Relaxed crystal structures

CuSb (P63/mmc), relaxed in rev-vdW-DF2:
{"group": "P6_3/mmc", "cell": {"a": 4.208, "c": 5.108}, "sites": [["Cu", "2a", 0, 0, 0], ["Sb", "2c", "1/3", "2/3", 0.25]]}

Ba2Zn2Sb3 (C2/m), relaxed in r2SCAN+rVV10:
{"group": "C2/m", "cell": {"a": 17.961, "b": 4.674, "c": 13.042, "beta": 126.85}, "sites": [["Ba", "4i", 0.103, 0, 0.4417], ["Ba", "4i", 0.2388, 0, 0.8443], ["Zn", "4i", 0.0872, 0, 0.1427], ["Zn", "4i", 0.4621, 0, 0.193], ["Sb", "4i", 0.0996, 0, 0.9449], ["Sb", "4i", 0.3552, 0, 0.7163], ["Sb", "4i", 0.4219, 0, 0.3692]]}

Sc4Sb3Te (Pm-3m), relaxed in r2SCAN+rVV10:
{"group": "Pm-3m", "cell": {"a": 5.854}, "sites": [["Te", "1a", 0, 0, 0], ["Sb", "3c", 0, 0.5, 0.5], ["Sc", "1b", 0.5, 0.5, 0.5], ["Sc", "3d", 0.5, 0, 0]]}
